Relaxed structures from a DFT study of interstitial Li at the extrinsic stacking fault on (111) in GaAs (F-43m)

They can include metastable forms, forms that only their symmetry keeps from distorting, and reference structures, such as a clean host or a free molecule. Many lattices were held, and may come from another functional. Learned potentials proposed many of the starting structures, and made any amorphous part.

A periodic cell with the fault and a point defect at one site (84 As, 84 Ga and 1 Li atoms, charge +1), relaxed in r2SCAN:
169
Lattice="12.0318 -6.9465 0 0 13.8931 0 0 0 22.9622" pbc="T T T"
As 12.03 -6.945 2.431
As 6.015 -3.472 2.425
As 10.025 -3.472 2.433
As 4.01 0.002 2.433
As 8.023 0 2.433
As 12.03 0.002 2.432
As 2.005 3.475 2.433
As 6.015 3.476 2.431
As 10.025 3.475 2.425
As 4.009 6.95 2.434
As 8.017 6.947 2.434
As 2.004 10.425 2.434
Ga 8.017 -4.629 3.241
Ga 2.004 -1.152 3.248
Ga 6.017 -1.159 3.24
Ga 10.028 -1.158 3.248
Ga -0.001 2.316 3.242
Ga 4.011 2.317 3.242
Ga 8.023 2.317 3.239
Ga 12.029 2.319 3.239
Ga 2.004 5.792 3.242
Ga 6.012 5.789 3.248
Ga 10.025 5.788 3.24
Ga 4.011 9.267 3.241
As 12.03 -4.628 5.705
As 2.003 -1.152 5.708
As 6.017 -1.161 5.698
As 10.027 -1.156 5.708
As 4.01 2.318 5.705
As 8.027 2.32 5.696
As 12.025 2.324 5.697
As 2.004 5.793 5.705
As 6.012 5.79 5.709
As 10.022 5.785 5.698
As 4.013 9.271 5.699
As 8.013 9.265 5.699
Ga 4.01 -2.308 6.525
Ga 8.022 -2.315 6.525
Ga 2.004 1.164 6.522
Ga 6.023 1.157 6.496
Ga 10.027 1.16 6.525
Ga 0.002 4.633 6.522
Ga 4.006 4.632 6.522
Ga 8.018 4.632 6.524
Ga 12.029 4.637 6.525
Ga 2.003 8.117 6.497
Ga 6.011 8.107 6.525
Ga 10.018 8.103 6.498
As 4.011 -2.302 8.998
As 8.029 -2.319 8.998
As 6.08 1.122 8.972
As 2.004 1.166 9.007
As 10.033 1.156 8.998
As 0.005 4.63 9.008
As 4.004 4.629 9.008
As 8.012 4.628 8.998
As 12.029 4.643 8.998
As 6.004 8.103 8.998
As 9.96 8.069 8.974
As 2.003 8.183 8.974
Ga 11.922 -4.692 9.784
Ga 6.023 -1.18 9.834
Ga 10.022 -1.153 9.836
Ga 4.119 2.254 9.784
Ga 8.044 2.324 9.833
Ga 12.012 2.336 9.834
Ga 6.018 5.793 9.836
Ga 10.017 5.767 9.834
Ga 2.004 5.917 9.784
Ga 4.025 9.285 9.834
Ga 7.994 9.269 9.835
Ga 2.003 12.733 9.836
Li 2.006 3.474 10.652
As 8.021 -4.63 12.283
As 6.016 -1.157 12.282
As 10.021 -1.153 12.283
As 0.003 2.319 12.277
As 4.007 2.318 12.277
As 8.019 2.316 12.281
As 2.005 5.787 12.277
As 6.021 5.793 12.283
As 10.027 5.79 12.282
As 0 9.263 12.282
As 4.011 9.265 12.283
As 2.004 12.731 12.283
Ga 6.017 -3.472 13.116
Ga 10.019 -3.463 13.108
Ga 4.006 -0.01 13.108
Ga 8.015 0.004 13.113
Ga 12.02 0.003 13.109
Ga 6.021 3.483 13.109
Ga 10.025 3.474 13.112
Ga 8.026 6.95 13.113
Ga 4.021 6.95 13.108
Ga 2.005 10.416 13.113
Ga 0.003 13.885 13.109
Ga 2.005 3.475 13.24
As 6.017 -3.474 15.579
As 10.025 -3.474 15.574
As 4.012 -0.004 15.573
As 8.022 -0.001 15.577
As 12.03 0.002 15.574
As 6.018 3.473 15.574
As 10.026 3.473 15.577
As 4.013 6.948 15.574
As 8.021 6.945 15.577
As 2.006 10.42 15.577
As 0 13.89 15.573
As 2.006 3.473 15.656
Ga 12.01 -4.646 16.414
Ga 2.006 -1.158 16.399
Ga 6.02 -1.16 16.4
Ga 10.027 -1.158 16.399
Ga 4.034 2.301 16.414
Ga 8.024 2.314 16.399
Ga 2.005 5.816 16.414
Ga 6.017 5.788 16.399
Ga 10.025 5.787 16.399
Ga 0.001 9.265 16.399
Ga 4.011 9.265 16.4
Ga 8.02 9.26 16.4
As 10.026 -1.159 18.85
As 6.017 5.787 18.85
As 2.006 12.733 18.85
As 12.028 -4.636 18.861
As 6.016 -1.159 18.852
As 4.015 2.312 18.861
As 8.021 2.314 18.851
As 2.005 5.79 18.861
As 10.027 5.787 18.851
As 0 9.26 18.851
As 4.01 9.26 18.852
As 8.021 9.26 18.852
Ga 4.011 -2.317 19.668
Ga 8.021 -2.317 19.668
Ga 12.028 -2.317 19.669
Ga 2.007 1.153 19.669
Ga 6.022 1.154 19.673
Ga 10.027 1.157 19.667
Ga 4.014 4.631 19.67
Ga 8.022 4.63 19.667
Ga 2.005 8.107 19.674
Ga 6.016 8.102 19.668
Ga 10.022 8.1 19.674
Ga 0 11.575 19.667
As 4.01 -2.315 22.123
As 8.022 -2.316 22.122
As 2.006 1.158 22.123
As 6.018 1.156 22.126
As 10.027 1.156 22.121
As -0.001 4.63 22.123
As 4.011 4.631 22.124
As 8.02 4.631 22.121
As 2.005 8.106 22.127
As 6.015 8.103 22.122
As 10.025 8.103 22.127
As 0 11.577 22.121
Ga 6.016 -3.474 22.932
Ga 10.026 -3.473 22.939
Ga 0 -0.001 22.936
Ga 4.011 0 22.938
Ga 8.024 -0.002 22.939
Ga 2.006 3.473 22.937
Ga 6.016 3.472 22.936
Ga 10.026 3.472 22.932
Ga 0 6.946 22.936
Ga 4.011 6.947 22.939
Ga 8.019 6.945 22.94
Ga 2.005 10.422 22.939

A periodic cell with the fault and a point defect at one site (84 As, 84 Ga and 1 Li atoms, charge +1), relaxed in r2SCAN:
169
Lattice="12.0318 -6.9465 0 0 13.8931 0 0 0 22.9622" pbc="T T T"
Li 4.011 2.315 0.826
As 6.015 -3.47 2.44
As 10.026 -3.474 2.44
As 4.01 0.005 2.436
As 8.028 -0.003 2.439
As 2.008 3.472 2.436
As 6.011 3.472 2.434
As 10.024 3.474 2.441
As 0.001 6.947 2.44
As 8.019 6.947 2.44
As 12.024 6.944 2.438
As 4.01 6.956 2.44
As 2.004 10.422 2.44
Ga 8.02 -4.63 3.266
Ga 12.025 -4.641 3.26
Ga 6.028 -1.156 3.26
Ga 10.033 -1.161 3.265
Ga 8.026 2.306 3.26
Ga 2.011 5.801 3.26
Ga 6.008 5.8 3.26
Ga 10.02 5.787 3.265
Ga -0.001 9.263 3.266
Ga 4.01 9.271 3.265
Ga 1.992 12.736 3.26
Ga 4.01 2.317 3.398
As 8.02 -4.63 5.715
As 12.03 -4.628 5.712
As 2.006 -1.159 5.711
As 6.015 -1.16 5.712
As 10.026 -1.157 5.714
As 8.022 2.319 5.711
As 2.002 5.79 5.711
As 6.018 5.789 5.712
As 10.027 5.79 5.714
As -0.001 9.263 5.714
As 4.01 9.263 5.715
As 4.01 2.317 5.798
Ga 10.024 -5.788 6.539
Ga 4.011 -2.316 6.542
Ga 8.023 -2.316 6.539
Ga 12.03 -2.314 6.542
Ga 10.027 1.158 6.539
Ga 8.023 4.633 6.542
Ga 2.005 8.107 6.539
Ga 6.016 8.106 6.539
Ga -0.001 11.577 6.539
Ga 1.981 1.145 6.556
Ga 6.04 1.144 6.556
Ga 4.01 4.66 6.556
As 10.025 -5.788 9.005
As 4.01 -2.315 9.006
As 8.021 -2.316 9.005
As 2 1.155 9.016
As 6.02 1.156 9.017
As 10.026 1.158 9.005
As 0 4.632 9.006
As 4.01 4.636 9.017
As 8.02 4.632 9.006
As 12.03 4.631 9.005
As 2.004 8.105 9.005
As 6.015 8.105 9.005
Ga 8.02 -4.631 9.825
Ga 12.026 -4.629 9.828
Ga 6.016 -1.162 9.829
Ga 10.025 -1.157 9.824
Ga 4.01 2.315 9.825
Ga 8.024 2.318 9.828
Ga 2.001 5.792 9.829
Ga 6.018 5.792 9.828
Ga 10.026 5.789 9.825
Ga -0.001 9.263 9.824
Ga 4.01 9.262 9.825
Ga 2.003 12.731 9.828
As 8.021 -4.631 12.277
As 12.03 -4.63 12.278
As 6.016 -1.16 12.278
As 10.027 -1.158 12.276
As 4.011 2.316 12.276
As 8.023 2.317 12.278
As 2.004 5.79 12.278
As 6.017 5.79 12.278
As 10.026 5.789 12.277
As 0 9.262 12.276
As 4.011 9.263 12.277
As 2.005 12.734 12.278
Ga 10.025 -3.473 13.099
Ga 0 0 13.094
Ga 4.01 -0.001 13.096
Ga 8.021 0 13.095
Ga 12.03 0.001 13.098
Ga 2.005 3.473 13.096
Ga 6.016 3.474 13.096
Ga 10.027 3.473 13.098
Ga 4.01 6.947 13.095
Ga 8.021 6.947 13.099
Ga 2.005 10.419 13.099
Ga 6.016 10.418 13.099
As 6.016 -3.473 15.57
As 10.026 -3.474 15.57
As 0.001 0 15.564
As 4.011 -0.001 15.567
As 8.02 0 15.565
As 2.005 3.473 15.567
As 6.016 3.473 15.566
As 10.026 3.473 15.569
As 0 6.946 15.569
As 4.011 6.945 15.565
As 8.021 6.946 15.57
As 2.005 10.42 15.57
Ga 8.022 -4.631 16.385
Ga 2.005 -1.156 16.382
Ga 6.017 -1.156 16.382
Ga 10.024 -1.157 16.38
Ga 0.001 2.314 16.382
Ga 4.011 2.316 16.375
Ga 8.021 2.314 16.382
Ga 2.007 5.789 16.382
Ga 6.015 5.789 16.382
Ga 10.029 5.79 16.38
Ga 0 9.262 16.385
Ga 4.011 9.259 16.38
As 8.021 -4.631 18.843
As 2.002 -1.156 18.843
As 6.018 -1.156 18.843
As 10.019 -1.154 18.837
As 0 2.312 18.842
As 4.01 2.316 18.836
As 8.021 2.312 18.843
As 2.007 5.79 18.842
As 6.013 5.79 18.843
As 10.033 5.793 18.837
As 0 9.262 18.843
As 4.01 9.254 18.837
Ga 12.027 -2.314 19.629
Ga 8.026 4.634 19.63
Ga 4.01 11.573 19.629
Ga 10.025 -5.787 19.658
Ga 8.021 -2.318 19.658
Ga 2.011 1.161 19.651
Ga 6.011 1.16 19.651
Ga 10.028 1.159 19.658
Ga 4.01 4.626 19.651
Ga 2.003 8.105 19.658
Ga 6.017 8.105 19.658
Ga 0 11.576 19.658
As 10.034 -5.782 22.117
As 8.012 -2.311 22.117
As 11.968 -2.279 22.092
As 2.011 1.162 22.124
As 6.011 1.161 22.124
As 10.019 1.164 22.117
As 4.01 4.627 22.124
As 8.085 4.668 22.092
As 2.004 8.096 22.117
As 6.017 8.096 22.117
As 4.01 11.505 22.092
As 0.009 11.582 22.117
Ga 4.011 -0.121 22.899
Ga 1.9 3.535 22.899
Ga 6.121 3.535 22.898
Ga 10.002 -3.477 22.951
Ga 8.025 -0.001 22.952
Ga 12.024 0.023 22.951
Ga 10.051 3.469 22.952
Ga 12.029 6.946 22.951
Ga 4.01 6.952 22.952
Ga 8.029 6.971 22.951
Ga 1.989 10.403 22.952
Ga 6.032 10.403 22.951

A periodic cell with the fault and a point defect at one site (84 As, 84 Ga and 1 Li atoms, charge +1), relaxed in r2SCAN:
169
Lattice="12.0318 -6.9465 0 0 13.8931 0 0 0 22.9622" pbc="T T T"
Li 2.003 1.158 1.607
As 10.012 -3.466 2.433
As 4.044 -0.023 2.45
As 8.029 0.005 2.433
As 12.024 0.003 2.431
As 6.028 3.48 2.432
As 10.025 3.463 2.433
As 4.019 6.951 2.433
As 8.012 6.951 2.432
As 2.004 10.403 2.433
As 6.015 10.411 2.431
As 2.003 3.513 2.45
As 11.994 6.925 2.45
Ga 11.992 -4.61 3.292
Ga 6.069 -1.188 3.283
Ga 10.027 -1.155 3.268
Ga 4.047 2.336 3.289
Ga 8.022 2.314 3.268
Ga 12.028 2.313 3.267
Ga 6.015 5.79 3.269
Ga 9.971 5.757 3.283
Ga 2.006 5.851 3.283
Ga 4.014 9.262 3.268
Ga 8.018 9.261 3.267
Ga 2.003 12.69 3.292
As 8.019 -4.63 5.716
As 12.03 -4.63 5.73
As 6.017 -1.158 5.725
As 10.026 -1.156 5.717
As 4.013 2.317 5.729
As 8.023 2.317 5.717
As 2.006 5.79 5.725
As 6.018 5.791 5.718
As 10.027 5.789 5.725
As 0 9.259 5.716
As 4.012 9.261 5.717
As 2.005 12.733 5.73
Ga 8.026 -2.317 6.547
Ga 12.028 -2.31 6.548
Ga 2.006 1.158 6.547
Ga 6.024 1.16 6.547
Ga 10.027 1.159 6.545
Ga 4.016 4.637 6.547
Ga 8.02 4.63 6.548
Ga 12.03 4.623 6.548
Ga 2.006 8.109 6.547
Ga 6.017 8.105 6.545
Ga 10.019 8.106 6.548
Ga 4.013 11.571 6.548
As 10.026 -5.788 9.01
As 4.012 -2.315 9.011
As 8.023 -2.315 9.01
As 2.006 1.159 9.01
As 6.017 1.158 9.01
As 10.027 1.159 9.009
As 0.001 4.633 9.01
As 4.011 4.633 9.01
As 8.021 4.632 9.011
As 2.006 8.106 9.01
As 6.016 8.106 9.009
As 0 11.578 9.011
Ga 8.021 -4.63 9.828
Ga 2.005 -1.158 9.828
Ga 6.017 -1.157 9.829
Ga 10.027 -1.155 9.829
Ga 0 2.317 9.828
Ga 4.012 2.317 9.828
Ga 8.022 2.316 9.829
Ga 2.006 5.791 9.829
Ga 6.016 5.791 9.829
Ga 10.026 5.789 9.829
Ga 0 9.262 9.829
Ga 4.012 9.262 9.829
As 8.022 -4.63 12.278
As 2.006 -1.156 12.278
As 6.017 -1.156 12.279
As 10.028 -1.155 12.279
As 0.001 2.317 12.278
As 4.012 2.318 12.279
As 8.022 2.317 12.279
As 2.006 5.791 12.279
As 6.017 5.791 12.279
As 10.027 5.79 12.279
As 0 9.263 12.279
As 4.012 9.264 12.279
Ga 6.017 -3.472 13.099
Ga 10.027 -3.471 13.098
Ga 0 0.001 13.098
Ga 4.011 0.001 13.098
Ga 8.022 0.002 13.099
Ga 2.006 3.475 13.098
Ga 6.017 3.475 13.099
Ga 10.027 3.474 13.099
Ga 0.001 6.948 13.1
Ga 4.011 6.948 13.1
Ga 8.022 6.948 13.099
Ga 2.006 10.42 13.098
As 6.015 -3.472 15.568
As 10.025 -3.471 15.567
As -0.001 0.001 15.568
As 4.011 0.002 15.569
As 8.021 0.001 15.569
As 2.005 3.475 15.569
As 6.017 3.476 15.568
As 10.026 3.474 15.569
As -0.001 6.948 15.569
As 4.01 6.948 15.569
As 8.021 6.948 15.569
As 2.004 10.419 15.568
Ga 8.02 -4.629 16.384
Ga 12.03 -4.629 16.379
Ga 2.005 -1.158 16.378
Ga 6.017 -1.156 16.384
Ga 10.026 -1.156 16.384
Ga 4.012 2.318 16.38
Ga 8.021 2.316 16.384
Ga 2.005 5.791 16.384
Ga 6.016 5.791 16.384
Ga 10.025 5.789 16.383
Ga -0.001 9.263 16.384
Ga 4.011 9.263 16.384
As 8.018 -4.63 18.841
As 12.021 -4.625 18.839
As 6.018 -1.159 18.842
As 10.024 -1.157 18.841
As 4.021 2.322 18.84
As 8.023 2.316 18.842
As 12.03 2.315 18.842
As 2.004 5.793 18.842
As 6.016 5.791 18.842
As 10.022 5.787 18.841
As 4.009 9.261 18.841
As 2.003 12.725 18.839
Ga 2.005 1.159 19.59
Ga 4.014 -2.318 19.651
Ga 8.023 -2.317 19.657
Ga 6.022 1.154 19.653
Ga 10.027 1.157 19.658
Ga -0.001 4.637 19.652
Ga 4.01 4.639 19.653
Ga 8.018 4.63 19.657
Ga 12.024 4.628 19.653
Ga 2.004 8.108 19.657
Ga 6.014 8.106 19.658
Ga 10.019 8.101 19.652
As 8.021 -2.317 22.117
As 12.018 -2.308 22.112
As 2.003 1.156 22.074
As 6.03 1.162 22.113
As 10.027 1.156 22.118
As 4.021 4.641 22.113
As 8.017 4.629 22.117
As 12.027 4.614 22.113
As 2.004 8.105 22.117
As 6.014 8.105 22.117
As 10.009 8.109 22.112
As 4.01 11.562 22.111
Ga 6.021 -3.475 22.935
Ga 10.022 -3.473 22.94
Ga 4.049 -0.024 22.907
Ga 8.029 -0.006 22.938
Ga 2.004 3.519 22.907
Ga 6.016 3.474 22.938
Ga 10.016 3.469 22.938
Ga 8.012 6.941 22.937
Ga 11.989 6.923 22.907
Ga 0.001 6.953 22.936
Ga 4.009 6.956 22.938
Ga 2.003 10.416 22.94

A periodic cell with the fault and a point defect at one site (84 As, 84 Ga and 1 Li atoms, charge +1), relaxed in r2SCAN:
169
Lattice="12.0318 -6.9465 0 0 13.8931 0 0 0 22.9622" pbc="T T T"
As 6.009 -3.47 2.425
As 10.029 -3.472 2.433
As -0.001 0.001 2.429
As 4.009 -0.003 2.433
As 8.021 0 2.431
As 2.002 3.474 2.433
As 6.021 3.477 2.425
As 10.024 3.476 2.433
As -0.001 6.94 2.426
As 4.01 6.947 2.43
As 8.022 6.944 2.432
As 2.007 10.423 2.433
Ga 8.016 -4.628 3.222
Ga 2 -1.154 3.244
Ga 6.017 -1.156 3.245
Ga 10.025 -1.156 3.246
Ga 0 2.311 3.244
Ga 4.015 2.319 3.221
Ga 8.021 2.314 3.245
Ga 2.007 5.79 3.245
Ga 6.014 5.79 3.245
Ga 10.031 5.792 3.244
Ga 0 9.258 3.222
Ga 4.01 9.261 3.245
As 7.972 -4.603 5.683
As 1.999 -1.154 5.717
As 6.009 -1.154 5.704
As 10.026 -1.165 5.705
As 0 2.309 5.717
As 4.058 2.344 5.683
As 8.027 2.319 5.704
As 2.005 5.782 5.704
As 6.022 5.792 5.704
As 10.033 5.793 5.717
As 0 9.206 5.683
As 4.004 9.266 5.704
Ga 9.945 -5.741 6.494
Ga 4.012 -2.316 6.54
Ga 8.016 -2.298 6.536
Ga 10.014 1.145 6.536
Ga 2.086 1.205 6.494
Ga 6.033 1.154 6.536
Ga 0 4.633 6.54
Ga 4.016 4.649 6.536
Ga 8.02 4.63 6.54
Ga 2.017 8.092 6.536
Ga 5.998 8.101 6.536
Ga 0 11.484 6.493
Li 0 -0.001 7.779
As 10.006 -5.777 9.009
As 4.02 -2.321 9.006
As 8.022 -2.308 9.004
As 2.023 1.169 9.009
As 6.021 1.153 9.003
As 10.019 1.155 9.003
As 0 4.643 9.006
As 4.009 4.639 9.003
As 8.011 4.625 9.006
As 2.012 8.102 9.004
As 6.009 8.1 9.003
As -0.001 11.555 9.009
Ga 7.981 -4.609 9.842
Ga 12.03 -4.601 9.849
Ga 2.03 -1.173 9.85
Ga 6.017 -1.157 9.839
Ga 10.025 -1.156 9.839
Ga 4.048 2.338 9.843
Ga 8.019 2.314 9.838
Ga 2.006 5.79 9.839
Ga 6.014 5.788 9.838
Ga 10 5.774 9.85
Ga -0.001 9.217 9.843
Ga 4.01 9.261 9.839
As 8.021 -4.631 12.286
As 2.004 -1.158 12.29
As 6.017 -1.159 12.285
As 10.026 -1.155 12.285
As -0.001 2.315 12.29
As 4.009 2.315 12.286
As 8.018 2.315 12.285
As 2.004 5.791 12.285
As 6.013 5.787 12.284
As 10.026 5.789 12.29
As -0.001 9.263 12.286
As 4.012 9.261 12.285
Ga 6.014 -3.473 13.114
Ga 10.024 -3.468 13.11
Ga -0.001 0 13.113
Ga 4.015 -0.001 13.11
Ga 8.02 0 13.111
Ga 2.006 3.478 13.11
Ga 6.016 3.474 13.113
Ga 10.022 3.469 13.11
Ga -0.001 6.946 13.114
Ga 4.01 6.946 13.111
Ga 8.015 6.945 13.11
Ga 2.008 10.416 13.11
As 6.016 -3.474 15.577
As 10.026 -3.473 15.575
As 0 0 15.576
As 4.011 0 15.575
As 8.021 0 15.576
As 2.005 3.473 15.575
As 6.015 3.473 15.577
As 10.026 3.473 15.575
As -0.001 6.947 15.578
As 4.01 6.946 15.576
As 8.02 6.947 15.575
As 2.005 10.419 15.575
Ga 8.021 -4.631 16.396
Ga 2.006 -1.158 16.394
Ga 6.016 -1.158 16.396
Ga 10.026 -1.157 16.396
Ga 0 2.316 16.394
Ga 4.01 2.316 16.396
Ga 8.021 2.315 16.396
Ga 2.005 5.789 16.396
Ga 6.015 5.789 16.396
Ga 10.026 5.789 16.394
Ga 0 9.262 16.397
Ga 4.011 9.261 16.396
As 8.021 -4.631 18.849
As 2.005 -1.158 18.847
As 6.016 -1.158 18.849
As 10.025 -1.157 18.849
As -0.001 2.315 18.848
As 4.01 2.315 18.849
As 8.02 2.315 18.849
As 2.005 5.789 18.849
As 6.015 5.788 18.849
As 10.026 5.789 18.847
As -0.001 9.262 18.85
As 4.01 9.261 18.849
Ga 10.026 -5.789 19.662
Ga 4.01 -2.316 19.661
Ga 8.021 -2.316 19.664
Ga 2.005 1.158 19.662
Ga 6.015 1.157 19.664
Ga 10.026 1.159 19.665
Ga -0.001 4.631 19.661
Ga 4.009 4.631 19.664
Ga 8.021 4.631 19.661
Ga 2.005 8.105 19.665
Ga 6.016 8.104 19.664
Ga 0 11.578 19.663
As 10.026 -5.789 22.12
As 4.009 -2.315 22.117
As 8.021 -2.316 22.121
As 2.005 1.158 22.12
As 6.015 1.157 22.121
As 10.026 1.159 22.122
As -0.001 4.63 22.117
As 4.009 4.63 22.121
As 8.022 4.631 22.117
As 2.004 8.105 22.122
As 6.016 8.103 22.121
As 0 11.578 22.12
Ga 6.014 -3.473 22.93
Ga 10.028 -3.474 22.934
Ga 0 0.001 22.93
Ga 4.009 -0.002 22.933
Ga 8.021 0 22.934
Ga 2.003 3.473 22.934
Ga 6.017 3.474 22.929
Ga 10.026 3.476 22.934
Ga -0.001 6.945 22.931
Ga 4.01 6.946 22.933
Ga 8.022 6.945 22.933
Ga 2.005 10.422 22.934

A periodic cell with the fault and a point defect at one site (84 As, 84 Ga and 1 Li atoms, charge +1), relaxed in r2SCAN:
169
Lattice="12.0318 -6.9465 0 0 13.8931 0 0 0 22.9622" pbc="T T T"
As 6.016 -3.472 2.435
As 10.026 -3.473 2.437
As -0.001 0 2.433
As 4.01 0 2.437
As 8.021 0 2.438
As 2.005 3.474 2.437
As 6.016 3.474 2.434
As 10.026 3.474 2.438
As 0 6.947 2.435
As 4.01 6.947 2.438
As 8.021 6.946 2.438
As 2.005 10.42 2.436
Ga 2.004 -1.157 3.249
Ga 0 2.315 3.249
Ga 4.011 2.317 3.249
Ga 8.021 -4.631 3.251
Ga 6.016 -1.157 3.252
Ga 10.028 -1.156 3.25
Ga 8.02 2.316 3.251
Ga 2.005 5.79 3.253
Ga 6.015 5.789 3.251
Ga 10.027 5.79 3.252
Ga -0.001 9.263 3.25
Ga 4.012 9.264 3.25
As 8.021 -4.631 5.707
As 2.005 -1.157 5.706
As 6.016 -1.158 5.709
As 10.028 -1.156 5.707
As -0.001 2.316 5.706
As 4.01 2.317 5.706
As 8.019 2.315 5.707
As 12.03 2.317 5.706
As 2.004 5.79 5.71
As 6.014 5.79 5.707
As 10.027 5.79 5.709
As 4.011 9.264 5.707
Ga 10.027 -5.787 6.527
Ga 4.009 -2.314 6.527
Ga 8.024 -2.316 6.523
Ga 2.005 1.159 6.521
Ga 6.014 1.159 6.526
Ga 10.026 1.159 6.527
Ga 0 4.63 6.526
Ga 4.01 4.631 6.527
Ga 8.019 4.631 6.523
Ga 2.005 8.108 6.523
Ga 6.015 8.105 6.526
Ga 0.002 11.578 6.526
As 10.028 -5.786 9.002
As 4.008 -2.315 9.002
As 8.026 -2.318 8.994
As 12.03 -2.316 9.001
As 2.005 1.158 8.996
As 6.014 1.161 9.001
As 10.026 1.158 8.999
As 4.012 4.63 9.002
As 8.015 4.628 8.995
As 2.005 8.112 8.994
As 6.015 8.105 9
As 0.003 11.578 9.001
Ga 2.005 -1.152 9.814
Ga 6.02 -1.159 9.794
Ga 10.026 -1.156 9.816
Ga 0.004 2.314 9.814
Ga 4.005 2.313 9.815
Ga 8.022 2.315 9.816
Ga 12.03 2.316 9.816
Ga 2.005 5.794 9.794
Ga 6.015 5.791 9.817
Ga 10.021 5.786 9.794
Ga 4.011 9.262 9.816
Ga 8.02 9.261 9.816
As 8.028 -4.635 12.272
As 2.005 -1.151 12.284
As 6.066 -1.187 12.252
As 10.033 -1.161 12.272
As 0.006 2.312 12.284
As 4.005 2.313 12.285
As 8.014 2.312 12.273
As 2.005 5.847 12.252
As 6.009 5.785 12.273
As 9.976 5.759 12.252
As 0 9.27 12.272
As 4.011 9.27 12.273
Ga 10.024 -3.472 13.108
Ga 4.094 -0.048 13.06
Ga 8.04 0.004 13.105
Ga 12.019 0.014 13.105
Ga 6.017 3.474 13.112
Ga 10.02 3.454 13.105
Ga 2.005 3.569 13.06
Ga 11.948 6.898 13.059
Ga 4.023 6.961 13.105
Ga 8.002 6.951 13.105
Ga 2.005 10.418 13.109
Ga 6.022 10.402 13.105
Li 2.006 1.156 14.302
As 10.018 -3.468 15.574
As 4.027 -0.01 15.576
As 8.026 0.004 15.572
As 12.025 0.002 15.572
As 2.005 3.492 15.576
As 6.025 3.479 15.577
As 10.028 3.466 15.572
As 4.017 6.949 15.572
As 12.015 6.937 15.575
As 8.016 6.951 15.573
As 2.005 10.409 15.575
As 6.015 10.413 15.572
Ga 8.02 -4.631 16.407
Ga 12.008 -4.618 16.417
Ga 6.051 -1.178 16.412
Ga 10.026 -1.156 16.407
Ga 4.034 2.329 16.417
Ga 8.023 2.315 16.408
Ga 2.005 5.829 16.411
Ga 6.016 5.791 16.407
Ga 9.992 5.769 16.411
Ga -0.001 9.26 16.407
Ga 4.012 9.262 16.407
Ga 2.005 12.708 16.417
As 8.019 -4.631 18.856
As 2.005 -1.157 18.861
As 6.014 -1.158 18.857
As 10.025 -1.156 18.855
As 0 2.314 18.861
As 4.011 2.316 18.861
As 8.023 2.316 18.856
As 2.005 5.786 18.857
As 6.017 5.79 18.856
As 10.028 5.79 18.857
As -0.001 9.26 18.856
As 4.011 9.26 18.856
Ga 10.022 -5.787 19.675
Ga 8.022 -2.316 19.675
Ga 12.028 -2.313 19.675
Ga 2.006 1.158 19.678
Ga 6.02 1.159 19.675
Ga 10.026 1.158 19.678
Ga 4.014 4.634 19.676
Ga 8.021 4.631 19.676
Ga 2.005 8.105 19.675
Ga 6.016 8.104 19.677
Ga -0.001 11.573 19.675
Ga 4.011 11.573 19.676
As 10.025 -5.788 22.127
As 4.01 -2.315 22.127
As 8.02 -2.315 22.127
As 2.006 1.158 22.128
As 6.016 1.157 22.126
As 10.026 1.158 22.129
As -0.001 4.631 22.127
As 4.01 4.632 22.128
As 8.022 4.632 22.127
As 2.005 8.104 22.126
As 6.015 8.104 22.129
As -0.001 11.578 22.127
Ga 12.03 -6.946 22.94
Ga 6.016 -3.473 22.942
Ga 10.025 -3.472 22.945
Ga 4.011 0 22.945
Ga 8.021 0 22.946
Ga 2.005 3.475 22.945
Ga 6.016 3.473 22.942
Ga 10.026 3.474 22.946
Ga 0 6.947 22.943
Ga 4.01 6.947 22.946
Ga 8.02 6.947 22.946
Ga 2.005 10.419 22.944
